Relaxed structures from a DFT study of an As dangling bond (backed by two Ga and one Al) near the interface of Al2O3 on As-terminated GaAs(001)

They can include metastable forms and reference structures, such as a clean host or a free molecule. Learned potentials proposed many of the starting structures, and made any amorphous part.

A reaction's end (Al56As56Ga48H5O79, net moment 1 μB), relaxed in HSE06:
244
Lattice="11.3358 0 0 0 11.3358 0 -0.0883 -0.3394 31.3893" pbc="T T T"
As 9.785 3.699 0.003
As 0.847 0.44 0.34
As 3.57 3.588 0.296
As 7.542 7.376 0.306
As 1.8 7.212 0.456
As 10.344 10.058 0.554
As 4.848 10.197 0.735
As 6.551 0.63 0.905
Ga 8.57 5.374 1.486
Ga 5.358 2.734 1.745
Ga 11.138 2.71 1.77
Ga 2.81 5.388 1.763
Ga 0.093 8.188 1.906
Ga 5.919 8.252 1.891
Ga 2.735 11.088 1.855
H 10.062 4.201 2.118
Ga 8.59 11 2.056
As 7.062 4.024 3.014
As 4.306 6.838 3.139
As 1.388 3.976 3.202
As 9.869 6.79 3.152
As 4.126 1.22 3.276
As 9.935 1.222 3.305
As 1.471 9.613 3.332
As 7.164 9.625 3.456
Ga 8.423 2.644 4.59
Ga 5.703 5.404 4.555
Ga 11.294 5.387 4.592
Ga 2.766 2.622 4.707
Ga 2.899 8.169 4.674
Ga 8.58 8.163 4.746
Ga 0.025 11.084 4.685
Ga 5.62 11.118 4.667
As 7.064 1.192 6.046
As 4.264 4.027 6.034
As 9.874 3.998 6.042
As 1.417 6.77 6.036
As 1.405 1.16 6.115
As 7.082 6.769 6.078
As 4.251 9.649 6.075
As 9.963 9.647 6.097
Ga 5.647 2.591 7.466
Ga 11.283 2.566 7.48
Ga 2.829 5.391 7.486
Ga 8.487 5.374 7.508
Ga 0.038 8.205 7.476
Ga 5.673 8.225 7.476
Ga 2.828 11.055 7.508
Ga 8.489 11.074 7.46
As 9.893 1.137 8.906
As 4.257 1.156 8.889
As 1.397 3.961 8.887
As 7.064 3.963 8.913
As 4.243 6.821 8.896
As 9.925 6.806 8.88
As 1.419 9.614 8.906
As 7.088 9.642 8.886
Ga 2.819 2.545 10.313
Ga 8.471 2.543 10.332
Ga -0.025 5.372 10.305
Ga 5.659 5.405 10.311
Ga 2.825 8.212 10.34
Ga 8.501 8.207 10.301
Ga -0.029 11.011 10.302
Ga 5.68 11.077 10.305
As 1.402 1.085 11.687
As 4.242 3.992 11.711
As 9.854 3.999 11.73
As 1.401 6.758 11.731
As 7.101 6.788 11.738
As 9.881 9.61 11.743
As 4.252 9.664 11.705
As 7.098 1.115 11.769
Ga 11.258 2.49 13.024
Ga 5.692 2.609 13.115
Ga 11.266 8.128 13.121
Ga 5.695 8.263 13.082
Ga 2.813 5.354 13.177
Ga 8.499 11.015 13.227
Ga 2.838 11.054 13.154
Ga 8.453 5.373 13.257
As 1.368 3.806 14.444
As 4.263 1.231 14.499
As 4.307 6.851 14.5
As 1.386 9.533 14.464
As 9.961 1.123 14.554
As 7.043 9.575 14.629
As 7.044 3.922 14.695
As 9.911 6.77 14.68
Ga 5.665 -0.17 15.912
Ga 11.226 5.068 15.908
Ga 2.836 8.207 15.908
Ga 0.113 11 15.918
Ga 2.797 2.528 16.006
Ga 5.494 5.343 16.025
Ga 8.538 2.452 16.093
Ga 8.541 8.257 16.14
As 1.928 6.099 16.988
As 3.696 10.228 17.145
As 9.556 10.201 17.154
As 1.864 0.623 17.406
As 3.693 4.394 17.435
As 10.15 3.597 17.5
As 7.064 6.689 17.506
As 7.038 1.046 17.557
H 5.94 2.131 17.731
H 1.465 6.375 18.398
Al 8.7 5.189 18.583
Al 10.023 9.813 19.413
Al 4.226 10.222 19.494
O 9.73 6.083 19.695
Al 6.378 7.359 19.726
O 10.883 8.301 19.945
O 5.039 8.685 20.001
O 5.3 0.246 20.083
O 8.181 4.299 20.134
O 8.388 10.089 20.108
O 2.216 7.443 20.243
O 2.555 10.263 20.161
Al 7.262 0.09 20.278
O 2.719 1.952 20.263
Al 1.471 0.531 20.401
O 5.469 3.206 20.404
Al 1.174 9.032 20.392
O 0.052 10.615 20.415
O 5.114 6.217 20.453
O 8.257 1.56 20.55
Al 4.434 1.752 20.563
O 0.252 1.921 20.599
O 0.347 4.591 20.62
Al 3.925 7.509 20.706
Al 7.241 3.025 20.787
O 2.831 4.639 20.81
Al 1.539 5.864 20.802
O 7.727 7.708 20.794
Al 1.522 3.225 20.942
Al 9.877 4.724 20.916
Al 9.577 7.388 20.916
Al 4.582 4.651 21.12
Al 9.98 1.619 21.276
Al 7.857 9.2 21.855
O 9.684 3.228 22.048
O 9.592 8.866 22.134
O 7.197 10.883 22.103
O 9.723 6.019 22.166
O 1.051 9.007 22.165
O 1.768 0.58 22.27
O 4.393 1.654 22.331
O 3.755 7.675 22.439
Al 10.924 10.08 22.37
O 10.138 0.361 22.488
O 1.311 6.324 22.513
O 6.998 2.851 22.561
O 4.836 4.464 22.836
O 1.461 3.402 22.889
O 4.126 10.199 22.931
Al 3.399 0.349 23.003
Al 2.062 7.866 23.014
O 6.663 8.493 23.162
Al 4.923 8.772 23.27
Al 5.437 2.577 23.417
Al 8.553 3.012 23.387
Al 1.338 1.752 23.558
Al 7.502 0.187 23.732
Al 1.289 5.018 23.707
Al 9.504 5.889 23.889
O 8.63 1.505 24.21
O 11.186 10.271 24.174
O 6.005 0.893 24.349
O 8.445 4.465 24.317
O 8.727 7.354 24.44
Al 10.035 0.357 24.509
O 2.74 1.09 24.477
O 8.639 10.372 24.54
O -0.037 1.732 24.598
Al 4.58 5.008 24.568
O 11.066 5.327 24.636
O 2.756 5.56 24.569
O 2.047 8.423 24.671
Al 6.725 7.629 24.809
O 4.971 3.281 24.934
O 4.916 8.21 24.939
O 6.248 5.897 24.987
Al 9.102 8.848 25.321
Al 0.764 9.464 25.383
Al 7.446 4.833 25.781
Al 3.468 8.961 25.815
O 4.243 10.556 25.939
Al 5.605 0.325 25.981
Al 2.853 0.488 26.155
O 7.567 8.474 26.259
O 10.711 8.702 26.276
Al -0.027 1.906 26.376
Al 2.733 5.999 26.366
O 1.91 10.29 26.364
O 10.286 0.443 26.475
O 4.134 4.984 26.463
Al 10.799 5.092 26.475
O 8.915 5.551 26.541
Al 4.723 3.34 26.707
O 4.452 1.475 26.817
O 1.705 1.8 26.788
O 6.977 0.021 26.917
O 10.589 3.405 26.895
O 1.137 5.569 26.905
O 6.536 3.795 26.951
O 3.172 7.638 26.976
Al 7.712 8.357 27.984
Al 11.108 8.636 28.093
Al 10.311 0.241 28.245
Al 8.786 5.586 28.31
O 3.771 3.105 28.416
O 10.522 5.458 28.448
Al 1.739 2.298 28.519
O 7.416 6.695 28.495
Al 6.937 0.076 28.631
O 11.18 1.712 28.647
O 1.03 7.573 28.649
O 9.403 8.562 28.615
O 0.19 10.291 28.645
Al 4.448 1.347 28.716
Al 6.792 3.53 28.718
Al 1.016 5.683 28.848
Al 2.936 7.661 28.786
Al 10.555 3.481 28.86
O 8.474 3.961 28.863
O 5.142 -0.283 28.984
O 6.232 1.887 28.978
O 1.046 3.827 29.007
O 2.881 5.841 29.049
O 8.795 -0.037 29.11
O 2.665 0.851 29.06
O 7.106 9.494 29.207
O 4.828 7.751 29.311
O 2.942 9.407 29.331
O 5.663 4.827 29.405
Al 3.895 4.461 29.612
Al 1.742 10.701 29.556
Al 4.732 9.51 29.732
Al 6.099 6.544 29.753
Al 8.791 9.671 29.963
O 0.605 5.884 30.674
H 6.835 0.455 30.838
H 0.083 5.163 31.085
